Relaxed structures: R-3c AlF3(11-20) on R-3c TeO3(11-20)

1 cell of AlF3(11-20) on 1 of TeO3(11-20), with [1-10-1] along [1-10-1]; the film is strained by +4.5% and +1.8% in the plane and −1.2% along its normal. The learned potential PET-MAD placed the film on the substrate, for up to three pairs of terminations. DFT then relaxed up to 6 Å on each side of the interface, with the rest of the substrate held and the rest of the film rigid, and the same atoms of each slab alone.

The interface (16 Al, 48 F, 48 O and 16 Te atoms), relaxed in r2SCAN+rVV10:
128
Lattice="5.1811 0 0 0.579 7.096 0 0 0 53.76" pbc="T T F"
O 2.019 4.257 7.351
O 4.05 6.38 7.364
O 2.733 1.771 8.086
Te 2.809 3.589 8.809
Te 3.241 7.051 8.81
O 0.915 0.445 9.514
O 4.555 3.103 9.512
O 3.019 5.32 9.696
O 3.601 0.578 10.351
O 1.87 2.97 10.352
O 5.611 5.321 10.471
Te 5.442 3.556 11.207
Te 0.605 7.085 11.205
O 5.324 1.774 11.909
O 3.806 4.053 12.06
O 2.241 6.593 12.061
O 1.24 4.075 12.784
O 4.812 6.572 12.787
O 2.736 1.774 12.951
Te 2.591 0 13.677
Te 2.88 3.548 13.677
O 3.025 5.322 14.363
O 0.972 0.499 14.554
O 4.499 3.049 14.554
O 3.562 0.499 15.241
O 1.908 3.049 15.241
O 0.434 5.322 15.432
Te 0 0 16.118
Te 0.29 3.548 16.118
O 0.145 1.774 16.805
O 3.852 4.047 16.996
O 2.198 6.597 16.996
O 1.261 4.047 17.682
O 4.788 6.597 17.682
O 2.735 1.774 17.873
Te 2.591 0 18.56
Te 2.88 3.548 18.56
O 3.025 5.322 19.246
O 0.972 0.499 19.437
O 4.499 3.049 19.437
O 3.562 0.499 20.124
O 1.908 3.049 20.124
O 0.434 5.322 20.315
Te 0 0 21.001
Te 0.29 3.548 21.001
O 5.325 1.774 21.697
O 3.839 4.049 21.886
O 2.212 6.598 21.886
O 1.238 4.059 22.578
O 4.812 6.585 22.579
O 2.737 1.775 22.765
Te 2.849 3.552 23.462
Te 3.202 7.094 23.462
O 3.028 5.323 24.161
O 0.997 0.522 24.308
O 4.473 3.027 24.309
O 3.608 0.483 25.052
O 1.865 3.068 25.053
O 5.614 5.324 25.252
Te 0.104 0.005 25.897
Te 5.368 3.546 25.897
O 0.144 1.776 26.627
O 3.908 4.008 26.878
O 2.143 6.637 26.878
F 1.352 3.959 27.45
F 4.696 6.681 27.446
F 2.736 1.774 27.952
Al 2.966 3.558 28.369
Al 3.085 7.087 28.368
F 3.023 5.323 28.887
F 1.031 0.33 29.325
F 4.439 3.217 29.327
F 3.648 0.308 29.766
F 1.823 3.239 29.767
F 0.44 5.322 30.32
Al 5.156 0.002 30.744
Al 0.316 3.547 30.745
F 0.15 1.774 31.173
F 3.977 3.855 31.705
F 2.073 6.793 31.705
F 1.388 3.867 32.152
F 4.663 6.779 32.153
F 2.735 1.776 32.693
Al 2.59 0.001 33.12
Al 2.881 3.55 33.119
F 3.022 5.324 33.549
F 1.083 0.321 34.075
F 4.388 3.232 34.078
F 3.676 0.318 34.529
F 1.796 3.234 34.53
F 5.613 5.324 35.062
Al 0.001 0.002 35.489
Al 0.289 3.549 35.489
F 5.324 1.776 35.918
F 3.964 3.869 36.445
F 2.087 6.78 36.447
F 1.375 3.866 36.899
F 4.677 6.782 36.9
F 2.733 1.776 37.432
Al 2.59 0.001 37.859
Al 2.881 3.55 37.858
F 3.022 5.324 38.288
F 1.083 0.321 38.815
F 4.388 3.232 38.817
F 3.676 0.318 39.269
F 1.796 3.234 39.27
F 5.613 5.324 39.802
Al 0.001 0.002 40.228
Al 0.289 3.549 40.228
F 5.324 1.776 40.657
F 3.949 3.852 41.184
F 2.103 6.793 41.178
F 1.337 3.842 41.677
F 4.706 6.8 41.669
F 2.736 1.776 42.218
Al 2.854 3.56 42.608
Al 3.193 7.087 42.606
F 3.023 5.323 42.988
F 1.142 0.3 43.562
F 4.319 3.251 43.572
F 3.624 0.266 44.106
F 1.848 3.287 44.113
F 0.436 5.326 44.324
Al 5.447 3.57 44.896
Al 0.601 7.082 44.892
F 5.323 1.778 45.235
F 4.85 4.011 46.362
F 1.213 6.652 46.36

The strained slab of R-3c AlF3(11-20) alone (16 Al and 48 F atoms), relaxed in r2SCAN+rVV10:
64
Lattice="5.1811 0 0 0.579 7.096 0 0 0 33.6" pbc="T T F"
F 2.266 4.012 7.127
F 3.787 6.642 7.128
F 2.734 1.779 8.264
Al 2.859 3.57 8.587
Al 3.191 7.084 8.586
F 3.024 5.327 9.166
F 1.027 0.257 9.369
F 4.443 3.3 9.37
F 3.735 0.297 9.915
F 1.735 3.26 9.915
F 5.614 5.327 10.505
Al 5.448 3.563 10.871
Al 0.602 7.09 10.871
F 5.325 1.778 11.255
F 3.937 3.844 11.813
F 2.113 6.809 11.813
F 1.36 3.848 12.3
F 4.691 6.801 12.3
F 2.738 1.777 12.833
Al 2.881 3.551 13.25
Al 2.591 0.002 13.25
F 3.023 5.325 13.68
F 1.084 0.322 14.206
F 4.388 3.233 14.209
F 3.676 0.32 14.66
F 1.797 3.235 14.661
F 5.613 5.325 15.194
Al 0.001 0.003 15.619
Al 0.29 3.55 15.62
F 5.324 1.777 16.049
F 3.964 3.87 16.576
F 2.087 6.781 16.578
F 1.375 3.868 17.03
F 4.677 6.783 17.031
F 2.733 1.777 17.563
Al 2.591 0.002 17.989
Al 2.881 3.551 17.989
F 3.023 5.325 18.419
F 1.084 0.322 18.945
F 4.388 3.233 18.948
F 3.676 0.32 19.399
F 1.797 3.235 19.4
F 5.613 5.325 19.933
Al 0.001 0.003 20.359
Al 0.29 3.55 20.359
F 5.324 1.777 20.788
F 3.949 3.853 21.314
F 2.103 6.794 21.309
F 1.338 3.844 21.808
F 4.706 6.801 21.8
F 2.736 1.778 22.349
Al 2.854 3.561 22.739
Al 3.194 7.088 22.737
F 3.024 5.325 23.119
F 1.142 0.302 23.693
F 4.319 3.252 23.703
F 3.625 0.267 24.237
F 1.848 3.289 24.244
F 0.436 5.327 24.455
Al 5.447 3.571 25.026
Al 0.601 7.083 25.023
F 5.323 1.779 25.366
F 4.85 4.012 26.493
F 1.213 6.653 26.491
